Relaxed structures from a DFT study of Ga on Cu's site at the top of the slip by 1/6[11-2] on (111) in Cu (Fm-3m)

They can include metastable forms and reference structures, such as a clean host or a free molecule. Learned potentials proposed many of the starting structures, and made any amorphous part.

A guest at one site (Cu131Ga), relaxed in r2SCAN with the slip held:
132
Lattice="7.5852 -4.3793 0 0 8.7586 0 -0.5942 -0.343 22.775" pbc="T T T"
Cu 6.321 -3.65 0.994
Cu 2.529 -1.46 0.993
Cu 5.057 -1.46 0.994
Cu 1.264 0.73 0.992
Cu 3.793 0.73 0.992
Cu 6.321 0.73 0.994
Cu 0 2.92 0.993
Cu 2.528 2.92 0.992
Cu 5.057 2.919 0.993
Cu 1.264 5.109 0.994
Cu 3.792 5.11 0.994
Cu -0.001 7.299 0.994
Cu 5.057 -2.92 3.057
Cu 1.264 -0.73 3.055
Cu 3.793 -0.729 3.056
Cu 6.322 -0.731 3.057
Cu 0 1.459 3.055
Cu 2.528 1.46 3.051
Cu 5.057 1.459 3.055
Cu 1.265 3.65 3.056
Cu 3.792 3.65 3.055
Cu 6.32 3.649 3.057
Cu 0 5.839 3.057
Cu 2.529 5.841 3.057
Cu 3.794 -2.188 5.121
Cu 6.322 -2.192 5.12
Cu -0.003 -0.002 5.117
Cu 2.528 0 5.117
Cu 5.06 -0.002 5.119
Cu 1.264 2.189 5.117
Cu 3.792 2.189 5.116
Cu 6.32 2.188 5.121
Cu 0.002 4.38 5.121
Cu 2.529 4.383 5.119
Cu 5.055 4.379 5.121
Cu 1.263 6.571 5.12
Cu 6.318 -3.651 7.185
Cu 2.528 -1.465 7.182
Cu 5.059 -1.462 7.187
Cu 1.254 0.724 7.175
Cu 3.802 0.725 7.174
Cu 6.325 0.728 7.187
Cu -0.004 2.922 7.182
Cu 2.529 2.93 7.174
Cu 5.06 2.922 7.184
Cu 1.264 5.112 7.187
Cu 3.793 5.113 7.187
Cu -0.003 7.296 7.185
Cu 5.056 -2.917 9.258
Cu 1.254 -0.747 9.257
Cu 3.799 -0.741 9.258
Cu 6.32 -0.728 9.259
Cu -0.02 1.459 9.257
Ga 2.526 1.458 9.261
Cu 5.075 1.462 9.26
Cu 1.258 3.661 9.258
Cu 3.804 3.664 9.26
Cu 6.322 3.65 9.257
Cu 0.002 5.838 9.258
Cu 2.529 5.838 9.259
Cu 4.463 -1.805 11.387
Cu 6.986 -1.803 11.387
Cu 0.662 0.382 11.393
Cu 3.205 0.38 11.401
Cu 5.732 0.385 11.389
Cu 1.932 2.585 11.401
Cu 4.472 2.582 11.397
Cu 6.99 2.576 11.382
Cu 0.668 4.767 11.387
Cu 3.2 4.771 11.389
Cu 5.726 4.766 11.382
Cu 1.932 6.952 11.387
Cu 6.99 -3.261 13.452
Cu 3.197 -1.076 13.455
Cu 5.724 -1.072 13.453
Cu 1.935 1.117 13.459
Cu 4.464 1.117 13.457
Cu 6.991 1.119 13.454
Cu 0.666 3.307 13.455
Cu 3.199 3.307 13.457
Cu 5.73 3.308 13.456
Cu 1.934 5.494 13.453
Cu 4.464 5.496 13.454
Cu 0.671 7.684 13.452
Cu 5.727 -2.532 15.516
Cu 1.934 -0.344 15.518
Cu 4.461 -0.343 15.517
Cu 6.99 -0.342 15.516
Cu 0.669 1.847 15.518
Cu 3.199 1.847 15.52
Cu 5.727 1.847 15.517
Cu 1.933 4.035 15.517
Cu 4.463 4.036 15.517
Cu 6.992 4.037 15.516
Cu 0.67 6.226 15.516
Cu 3.199 6.225 15.516
Cu 4.462 -1.803 17.579
Cu 6.991 -1.802 17.579
Cu 0.67 0.387 17.58
Cu 3.198 0.387 17.581
Cu 5.726 0.387 17.579
Cu 1.934 2.577 17.581
Cu 4.463 2.577 17.58
Cu 6.991 2.577 17.579
Cu 0.67 4.766 17.579
Cu 3.198 4.766 17.579
Cu 5.727 4.766 17.579
Cu 1.935 6.955 17.579
Cu 6.991 -3.263 19.642
Cu 3.198 -1.073 19.643
Cu 5.727 -1.073 19.642
Cu 1.934 1.117 19.642
Cu 4.463 1.117 19.642
Cu 6.991 1.117 19.642
Cu 0.67 3.307 19.643
Cu 3.199 3.306 19.642
Cu 5.727 3.306 19.642
Cu 1.934 5.496 19.642
Cu 4.463 5.496 19.642
Cu 0.67 7.685 19.642
Cu 5.727 -2.533 21.706
Cu 1.934 -0.343 21.705
Cu 4.463 -0.343 21.705
Cu 6.991 -0.343 21.705
Cu 0.67 1.846 21.705
Cu 3.199 1.847 21.705
Cu 5.727 1.847 21.705
Cu 1.934 4.037 21.705
Cu 4.463 4.036 21.705
Cu 6.991 4.036 21.705
Cu 0.67 6.226 21.706
Cu 3.198 6.226 21.705

A guest at one site (Cu131Ga), relaxed in r2SCAN with the slip held:
132
Lattice="7.5852 -4.3793 0 0 8.7586 0 -0.5942 -0.343 22.775" pbc="T T T"
Cu 6.321 -3.65 0.989
Cu 2.529 -1.46 0.99
Cu 5.058 -1.461 0.992
Cu 1.264 0.73 0.985
Cu 3.793 0.729 0.989
Cu 6.321 0.73 0.991
Cu 0 2.92 0.99
Cu 2.528 2.92 0.989
Cu 5.055 2.919 0.992
Cu 1.264 5.111 0.992
Cu 3.793 5.109 0.991
Cu -0.001 7.299 0.989
Cu 1.264 -0.73 3.05
Cu 0 1.459 3.05
Cu 2.528 1.459 3.049
Cu 5.058 -2.922 3.055
Cu 3.796 -0.732 3.053
Cu 6.323 -0.729 3.056
Cu 5.056 1.458 3.055
Cu 3.791 3.65 3.055
Cu 6.318 3.648 3.052
Cu 1.264 3.653 3.053
Cu -0.001 5.841 3.055
Cu 2.53 5.841 3.056
Cu 3.795 -2.192 5.122
Cu 6.317 -2.188 5.117
Cu -0.009 -0.005 5.108
Cu 2.538 -0.005 5.108
Cu 5.06 -0.002 5.122
Cu 1.264 2.2 5.108
Cu 3.796 2.192 5.117
Cu 6.318 2.188 5.122
Cu 0 4.383 5.122
Cu 2.528 4.383 5.122
Cu 5.054 4.377 5.122
Cu 1.264 6.565 5.117
Cu 6.304 -3.65 7.192
Cu 2.537 -1.475 7.193
Cu 5.056 -1.46 7.192
Ga 1.265 0.73 7.196
Cu 3.81 0.73 7.193
Cu 6.321 0.73 7.192
Cu -0.009 2.934 7.193
Cu 2.537 2.934 7.193
Cu 5.057 2.919 7.191
Cu 1.264 5.109 7.192
Cu 3.793 5.109 7.192
Cu -0.009 7.284 7.192
Cu 5.053 -2.917 9.264
Cu 1.262 -0.741 9.28
Cu 3.796 -0.731 9.27
Cu 6.318 -0.728 9.264
Cu -0.011 1.464 9.28
Cu 2.54 1.466 9.28
Cu 5.06 1.462 9.264
Cu 6.317 3.647 9.268
Cu 1.265 3.653 9.27
Cu 3.796 3.652 9.264
Cu 0 5.835 9.264
Cu 2.529 5.836 9.264
Cu 4.463 -1.804 11.389
Cu 6.989 -1.8 11.391
Cu 0.671 0.388 11.394
Cu 3.198 0.385 11.392
Cu 5.726 0.388 11.387
Cu 1.933 2.577 11.392
Cu 4.462 2.576 11.386
Cu 6.992 2.576 11.385
Cu 0.669 4.767 11.389
Cu 3.199 4.765 11.387
Cu 5.727 4.767 11.385
Cu 1.936 6.953 11.391
Cu 5.727 3.307 13.45
Cu 6.99 -3.262 13.453
Cu 3.198 -1.074 13.454
Cu 5.726 -1.072 13.452
Cu 1.935 1.117 13.457
Cu 4.463 1.117 13.453
Cu 6.991 1.117 13.452
Cu 0.669 3.307 13.454
Cu 3.199 3.306 13.453
Cu 1.935 5.495 13.452
Cu 4.463 5.495 13.452
Cu 0.67 7.685 13.453
Cu 5.726 -2.532 15.514
Cu 1.934 -0.343 15.515
Cu 4.462 -0.343 15.515
Cu 6.991 -0.343 15.514
Cu 0.67 1.847 15.515
Cu 3.199 1.847 15.515
Cu 5.727 1.847 15.514
Cu 1.934 4.036 15.515
Cu 4.463 4.036 15.514
Cu 6.991 4.036 15.515
Cu 0.67 6.225 15.514
Cu 3.198 6.226 15.514
Cu 4.463 -1.803 17.577
Cu 6.991 -1.803 17.577
Cu 0.67 0.387 17.577
Cu 3.199 0.387 17.577
Cu 5.727 0.387 17.576
Cu 1.935 2.576 17.577
Cu 4.463 2.577 17.577
Cu 6.991 2.576 17.577
Cu 0.67 4.766 17.577
Cu 3.198 4.766 17.576
Cu 5.727 4.766 17.577
Cu 1.934 6.956 17.577
Cu 6.991 -3.263 19.639
Cu 3.199 -1.073 19.639
Cu 5.727 -1.073 19.64
Cu 1.934 1.117 19.64
Cu 4.463 1.117 19.64
Cu 6.991 1.117 19.64
Cu 0.67 3.307 19.639
Cu 3.198 3.306 19.64
Cu 5.727 3.306 19.639
Cu 1.934 5.496 19.64
Cu 4.463 5.496 19.64
Cu 0.67 7.686 19.639
Cu 5.727 -2.533 21.702
Cu 1.935 -0.343 21.701
Cu 4.463 -0.343 21.703
Cu 6.991 -0.343 21.703
Cu 0.67 1.847 21.701
Cu 3.198 1.847 21.702
Cu 5.726 1.847 21.703
Cu 1.934 4.037 21.703
Cu 4.462 4.036 21.703
Cu 6.99 4.036 21.701
Cu 0.67 6.226 21.702
Cu 3.199 6.226 21.703

A guest at one site (Cu131Ga), relaxed in r2SCAN with the slip held:
132
Lattice="7.5852 -4.3793 0 0 8.7586 0 -0.5942 -0.343 22.775" pbc="T T T"
Cu 6.321 -3.65 0.984
Cu 2.532 -1.462 0.987
Cu 5.059 -1.459 0.99
Cu 1.264 0.73 0.984
Cu 3.792 0.728 0.99
Cu 6.32 0.731 0.99
Cu 0 2.923 0.987
Cu 2.526 2.92 0.99
Cu 5.054 2.918 0.986
Cu 1.266 5.111 0.99
Cu 3.793 5.107 0.99
Cu 0 7.299 0.984
Cu 1.273 -0.735 3.041
Cu 0 1.47 3.041
Cu 6.312 3.644 3.041
Cu 5.053 -2.917 3.051
Cu 3.795 -0.731 3.056
Cu 6.321 -0.726 3.056
Cu 2.532 1.462 3.051
Cu 5.054 1.458 3.056
Cu 3.79 3.648 3.056
Cu 1.264 3.653 3.056
Cu 0 5.835 3.051
Cu 2.531 5.837 3.056
Cu 3.793 -2.19 5.127
Cu 6.313 -2.175 5.128
Ga 0 0 5.128
Cu 2.545 0 5.128
Cu 5.057 0 5.128
Cu 1.273 2.204 5.128
Cu 3.792 2.19 5.128
Cu 6.312 2.175 5.127
Cu 0 4.379 5.127
Cu 2.528 4.379 5.128
Cu 5.04 4.379 5.127
Cu 1.273 6.554 5.128
Cu 6.311 -3.644 7.213
Cu 2.532 -1.462 7.203
Cu 5.054 -1.458 7.198
Cu 1.274 0.735 7.213
Cu 3.795 0.732 7.198
Cu 6.321 0.726 7.198
Cu 0 2.924 7.203
Cu 2.531 2.921 7.198
Cu 5.053 2.918 7.203
Cu 1.264 5.106 7.198
Cu 3.79 5.111 7.198
Cu 0 7.288 7.213
Cu 5.053 -2.918 9.269
Cu 1.264 -0.73 9.271
Cu 3.792 -0.728 9.266
Cu 6.319 -0.732 9.265
Cu 0 1.459 9.271
Cu 2.532 1.462 9.269
Cu 5.059 1.459 9.265
Cu 1.266 3.648 9.266
Cu 6.321 3.65 9.271
Cu 3.793 3.651 9.265
Cu -0.001 5.835 9.269
Cu 2.526 5.839 9.265
Cu 4.462 -1.802 11.386
Cu 6.99 -1.802 11.387
Cu 0.671 0.387 11.391
Cu 3.198 0.387 11.387
Cu 5.727 0.387 11.386
Cu 1.934 2.576 11.387
Cu 4.463 2.577 11.385
Cu 6.992 2.576 11.388
Cu 0.671 4.765 11.386
Cu 3.199 4.766 11.386
Cu 5.726 4.767 11.388
Cu 1.934 6.955 11.387
Cu 4.463 1.117 13.45
Cu 3.199 3.306 13.45
Cu 6.991 -3.262 13.451
Cu 3.198 -1.073 13.45
Cu 5.726 -1.073 13.45
Cu 1.935 1.117 13.451
Cu 6.991 1.116 13.45
Cu 0.67 3.306 13.45
Cu 5.727 3.306 13.451
Cu 1.934 5.496 13.45
Cu 4.462 5.496 13.45
Cu 0.67 7.685 13.451
Cu 5.727 -2.533 15.512
Cu 1.934 -0.343 15.512
Cu 4.462 -0.343 15.512
Cu 6.991 -0.343 15.512
Cu 0.67 1.847 15.512
Cu 3.199 1.847 15.512
Cu 5.727 1.846 15.512
Cu 1.934 4.036 15.512
Cu 4.462 4.036 15.512
Cu 6.991 4.036 15.512
Cu 0.67 6.226 15.512
Cu 3.198 6.226 15.512
Cu 4.463 -1.803 17.575
Cu 6.991 -1.803 17.574
Cu 0.67 0.387 17.574
Cu 3.198 0.387 17.574
Cu 5.727 0.387 17.575
Cu 1.934 2.576 17.574
Cu 4.462 2.576 17.574
Cu 6.991 2.577 17.574
Cu 0.67 4.766 17.575
Cu 3.198 4.766 17.575
Cu 5.727 4.766 17.574
Cu 1.934 6.956 17.574
Cu 6.991 -3.262 19.636
Cu 3.199 -1.073 19.638
Cu 5.727 -1.073 19.637
Cu 1.934 1.117 19.637
Cu 4.462 1.117 19.638
Cu 6.991 1.117 19.637
Cu 0.67 3.307 19.638
Cu 3.198 3.306 19.638
Cu 5.726 3.306 19.636
Cu 1.935 5.496 19.637
Cu 4.463 5.496 19.637
Cu 0.67 7.685 19.636
Cu 5.727 -2.532 21.699
Cu 1.934 -0.344 21.699
Cu 4.463 -0.343 21.7
Cu 6.991 -0.341 21.701
Cu 0.67 1.847 21.699
Cu 3.197 1.846 21.701
Cu 5.726 1.847 21.699
Cu 1.934 4.036 21.7
Cu 4.462 4.036 21.699
Cu 6.991 4.036 21.694
Cu 0.671 6.226 21.699
Cu 3.2 6.225 21.701

A guest at one site (Cu131Ga), relaxed in r2SCAN with the slip held:
132
Lattice="7.5852 -4.3793 0 0 8.7586 0 -0.5942 -0.343 22.775" pbc="T T T"
Cu 6.304 -3.65 0.997
Cu 2.537 -1.475 0.997
Cu 5.057 -1.46 0.997
Ga 1.264 0.73 0.997
Cu 3.809 0.73 0.997
Cu 6.321 0.73 0.997
Cu -0.009 2.934 0.997
Cu 2.537 2.934 0.997
Cu 5.057 2.92 0.997
Cu 1.264 5.109 0.997
Cu 3.793 5.109 0.997
Cu -0.009 7.284 0.997
Cu 5.054 -2.918 3.068
Cu 1.264 -0.741 3.083
Cu 3.796 -0.732 3.073
Cu 6.318 -0.728 3.068
Cu -0.009 1.465 3.083
Cu 2.538 1.465 3.083
Cu 5.06 1.462 3.069
Cu 6.318 3.647 3.073
Cu 1.264 3.654 3.073
Cu 3.795 3.651 3.069
Cu 0 5.836 3.068
Cu 2.529 5.836 3.068
Cu 3.79 -2.19 5.134
Cu 6.318 -2.188 5.138
Cu 0 0 5.141
Cu 2.528 0 5.14
Cu 5.056 0.002 5.135
Cu 1.264 2.189 5.14
Cu 3.796 2.191 5.138
Cu 6.323 2.189 5.135
Cu -0.001 4.378 5.134
Cu 2.53 4.378 5.135
Cu 5.058 4.381 5.135
Cu 1.264 6.565 5.138
Cu 6.321 -3.649 7.2
Cu 2.528 -1.46 7.199
Cu 5.055 -1.459 7.198
Cu 1.265 0.73 7.204
Cu 3.793 0.73 7.2
Cu 6.321 0.73 7.198
Cu -0.001 2.919 7.199
Cu 2.529 2.92 7.2
Cu 5.058 2.92 7.197
Cu 1.264 5.107 7.198
Cu 3.793 5.109 7.198
Cu 0 7.298 7.2
Cu 5.057 -2.919 9.262
Cu 1.264 -0.73 9.264
Cu 3.792 -0.73 9.263
Cu 6.32 -0.73 9.262
Cu 0 1.46 9.264
Cu 2.529 1.46 9.263
Cu 5.057 1.46 9.262
Cu 1.264 3.649 9.263
Cu 3.793 3.649 9.262
Cu 6.321 3.65 9.263
Cu 0 5.839 9.262
Cu 2.528 5.839 9.262
Cu 4.463 -1.803 11.381
Cu 6.991 -1.802 11.382
Cu 0.67 0.387 11.381
Cu 3.199 0.387 11.381
Cu 5.727 0.387 11.381
Cu 1.935 2.577 11.381
Cu 4.463 2.577 11.381
Cu 6.991 2.576 11.381
Cu 0.67 4.766 11.381
Cu 3.198 4.766 11.381
Cu 5.726 4.766 11.381
Cu 1.934 6.955 11.382
Cu 6.991 -3.263 13.445
Cu 3.199 -1.073 13.444
Cu 5.727 -1.073 13.445
Cu 1.934 1.117 13.445
Cu 4.463 1.117 13.445
Cu 6.991 1.117 13.445
Cu 0.67 3.307 13.444
Cu 3.198 3.306 13.445
Cu 5.727 3.306 13.445
Cu 1.934 5.496 13.445
Cu 4.463 5.496 13.445
Cu 0.67 7.686 13.445
Cu 5.727 -2.533 15.506
Cu 1.935 -0.343 15.505
Cu 4.463 -0.343 15.507
Cu 6.991 -0.343 15.507
Cu 0.67 1.847 15.505
Cu 3.198 1.847 15.506
Cu 5.726 1.847 15.507
Cu 1.934 4.037 15.507
Cu 4.462 4.036 15.507
Cu 6.99 4.036 15.506
Cu 0.67 6.226 15.506
Cu 3.199 6.226 15.507
Cu 4.464 -1.804 17.57
Cu 6.992 -1.802 17.568
Cu 0.67 0.387 17.564
Cu 3.199 0.386 17.568
Cu 5.727 0.387 17.57
Cu 1.934 2.577 17.568
Cu 4.461 2.576 17.57
Cu 6.99 2.577 17.568
Cu 0.67 4.768 17.57
Cu 3.198 4.766 17.57
Cu 5.727 4.765 17.568
Cu 1.935 6.956 17.568
Cu 6.991 -3.263 19.628
Cu 3.202 -1.075 19.631
Cu 5.729 -1.072 19.634
Cu 1.934 1.116 19.628
Cu 4.462 1.115 19.634
Cu 6.99 1.118 19.634
Cu 0.67 3.31 19.631
Cu 3.196 3.307 19.634
Cu 5.724 3.305 19.631
Cu 1.936 5.498 19.634
Cu 4.463 5.494 19.634
Cu 0.67 7.686 19.628
Cu 5.723 -2.531 21.696
Cu 1.944 -0.348 21.686
Cu 4.466 -0.345 21.701
Cu 6.991 -0.34 21.701
Cu 3.202 1.849 21.695
Cu 5.724 1.845 21.7
Cu 0.67 1.857 21.686
Cu 1.934 4.04 21.701
Cu 4.46 4.034 21.7
Cu 6.982 4.031 21.686
Cu 0.67 6.222 21.696
Cu 3.201 6.224 21.701

A guest at one site (Cu131Ga), relaxed in r2SCAN with the slip held:
132
Lattice="7.5852 -4.3793 0 0 8.7586 0 -0.5942 -0.343 22.775" pbc="T T T"
Cu 6.324 -3.648 1.003
Cu 2.528 -1.463 1.003
Cu 5.057 -1.463 1.003
Cu 1.261 0.728 1.008
Cu 3.793 0.719 1.018
Cu 6.325 0.728 1.008
Cu -0.003 2.921 1.003
Cu 2.519 2.925 1.018
Cu 5.066 2.925 1.018
Cu 1.261 5.111 1.003
Cu 3.793 5.113 1.008
Cu 0.003 7.301 1.003
Cu 5.058 -2.921 3.07
Cu 1.266 -0.73 3.07
Cu 3.792 -0.734 3.072
Cu 6.319 -0.73 3.069
Cu 0.001 1.462 3.07
Cu 2.529 1.46 3.076
Cu 5.057 1.46 3.075
Cu 3.793 3.649 3.075
Cu 1.261 3.651 3.072
Cu 6.324 3.651 3.073
Cu -0.001 5.841 3.07
Cu 2.527 5.837 3.069
Cu 3.792 -2.191 5.133
Cu 6.321 -2.19 5.133
Cu 0.002 0.001 5.133
Cu 2.529 0 5.135
Cu 5.056 0 5.135
Cu 1.264 2.19 5.135
Cu 3.793 2.19 5.139
Cu 6.321 2.19 5.135
Cu -0.002 4.38 5.133
Cu 2.528 4.379 5.135
Cu 5.057 4.379 5.135
Cu 1.264 6.569 5.133
Cu 6.322 -3.65 7.195
Cu 2.529 -1.46 7.196
Cu 5.056 -1.46 7.196
Cu 1.264 0.73 7.196
Cu 3.793 0.729 7.197
Cu 6.321 0.73 7.196
Cu 0 2.92 7.196
Cu 2.528 2.92 7.197
Cu 5.058 2.92 7.197
Cu 1.264 5.109 7.196
Cu 3.793 5.109 7.196
Cu 0 7.299 7.195
Cu 5.057 -2.92 9.259
Cu 1.264 -0.73 9.26
Cu 3.793 -0.73 9.26
Cu 6.321 -0.73 9.259
Cu 0 1.46 9.26
Cu 2.528 1.46 9.26
Cu 5.057 1.46 9.26
Cu 1.264 3.65 9.26
Cu 3.793 3.649 9.26
Cu 6.321 3.65 9.26
Cu 0 5.839 9.259
Cu 2.528 5.839 9.259
Cu 4.463 -1.803 11.379
Cu 6.991 -1.803 11.379
Cu 0.67 0.387 11.378
Cu 3.198 0.387 11.378
Cu 5.727 0.387 11.378
Cu 1.934 2.576 11.378
Cu 4.463 2.577 11.379
Cu 6.991 2.576 11.379
Cu 0.67 4.766 11.379
Cu 3.198 4.766 11.378
Cu 5.727 4.766 11.379
Cu 1.934 6.956 11.379
Cu 6.991 -3.263 13.443
Cu 3.198 -1.073 13.442
Cu 5.727 -1.073 13.443
Cu 1.933 1.116 13.441
Cu 4.463 1.116 13.441
Cu 6.991 1.116 13.443
Cu 0.67 3.306 13.442
Cu 3.198 3.307 13.441
Cu 5.727 3.306 13.442
Cu 1.935 5.496 13.443
Cu 4.462 5.496 13.443
Cu 0.669 7.686 13.443
Cu 5.727 -2.533 15.505
Cu 1.934 -0.343 15.503
Cu 4.463 -0.343 15.503
Cu 6.993 -0.344 15.505
Cu 0.67 1.846 15.503
Cu 3.198 1.846 15.499
Cu 5.727 1.846 15.503
Cu 1.935 4.037 15.503
Cu 4.462 4.037 15.503
Cu 6.989 4.035 15.505
Cu 0.67 6.226 15.505
Cu 3.198 6.228 15.505
Cu 4.464 -1.801 17.569
Cu 6.992 -1.805 17.569
Cu 0.667 0.385 17.565
Cu 3.198 0.387 17.563
Cu 5.73 0.385 17.566
Cu 1.934 2.576 17.563
Cu 4.462 2.576 17.563
Cu 6.99 2.575 17.569
Cu 0.672 4.767 17.569
Cu 3.199 4.77 17.566
Cu 5.725 4.766 17.569
Cu 1.933 6.957 17.569
Cu 6.988 -3.264 19.635
Cu 3.198 -1.077 19.63
Cu 5.73 -1.075 19.635
Cu 1.925 1.111 19.62
Cu 4.472 1.111 19.62
Cu 6.994 1.115 19.635
Cu 0.666 3.308 19.63
Cu 3.198 3.317 19.62
Cu 5.73 3.308 19.63
Cu 1.934 5.499 19.635
Cu 4.463 5.499 19.635
Cu 0.667 7.684 19.635
Cu 5.727 -2.533 21.707
Cu 1.926 -0.358 21.707
Cu 4.471 -0.358 21.707
Cu 6.991 -0.343 21.707
Cu 0.653 1.847 21.707
Ga 3.198 1.847 21.707
Cu 5.744 1.847 21.707
Cu 6.991 4.036 21.707
Cu 1.926 4.051 21.707
Cu 4.471 4.051 21.707
Cu 0.67 6.226 21.707
Cu 3.198 6.226 21.707
